Relaxed structures: Fm-3m KCl(110) on P-4m2 Ga2AsP(112) [zincblende (110)]

3 cells of KCl(110) on 2 of Ga2AsP(112), with [1-1-2] along [11-1]; the film is strained by +2.6% and +2.4% in the plane and −1.7% along its normal. The learned potential PET-MAD placed the film on the substrate, for up to three pairs of terminations. DFT then relaxed up to 6 Å on each side of the interface, with the rest of the substrate held and the rest of the film rigid, and the same atoms of each slab alone.

The strained slab of Fm-3m KCl(110) alone (27 Cl and 27 K atoms), relaxed in r2SCAN+rVV10:
54
Lattice="0 7.8446 0 -11.0655 0 0 0 0 30.24" pbc="T T F"
Cl -6.035 2.499 6.506
Cl -9.724 5.114 6.506
Cl -2.347 7.729 6.506
K -0.506 2.503 6.567
K -4.195 5.117 6.567
K -7.883 7.732 6.567
Cl -9.725 1.197 8.6
K -4.189 1.196 8.575
K -7.877 3.811 8.575
Cl -2.348 3.812 8.6
Cl -6.037 6.427 8.6
K -0.5 6.426 8.575
Cl -6.035 2.503 10.787
K -0.501 2.504 10.801
Cl -9.723 5.118 10.787
K -4.19 5.119 10.801
K -7.878 7.733 10.801
Cl -2.346 7.733 10.787
Cl -9.723 1.195 12.95
K -4.19 1.195 12.95
K -7.879 3.81 12.95
Cl -2.346 3.81 12.95
Cl -6.035 6.425 12.95
K -0.502 6.425 12.95
Cl -6.035 2.502 15.118
K -0.502 2.502 15.118
Cl -9.723 5.117 15.118
K -4.19 5.117 15.118
K -7.879 7.732 15.118
Cl -2.346 7.732 15.118
Cl -9.723 1.195 17.287
K -4.19 1.195 17.287
K -7.879 3.81 17.287
Cl -2.346 3.81 17.287
Cl -6.035 6.425 17.287
K -0.502 6.425 17.287
Cl -6.035 2.502 19.455
K -0.502 2.502 19.455
Cl -9.723 5.117 19.455
K -4.19 5.117 19.455
K -7.879 7.732 19.455
Cl -2.346 7.732 19.455
Cl -9.723 1.198 21.659
K -4.185 1.2 21.665
K -7.873 3.815 21.665
Cl -2.346 3.813 21.659
Cl -6.035 6.428 21.659
K -0.496 6.43 21.665
Cl -6.035 2.498 23.734
K -0.506 2.504 23.685
Cl -9.723 5.113 23.734
K -4.194 5.119 23.685
K -7.883 7.733 23.685
Cl -2.346 7.728 23.734
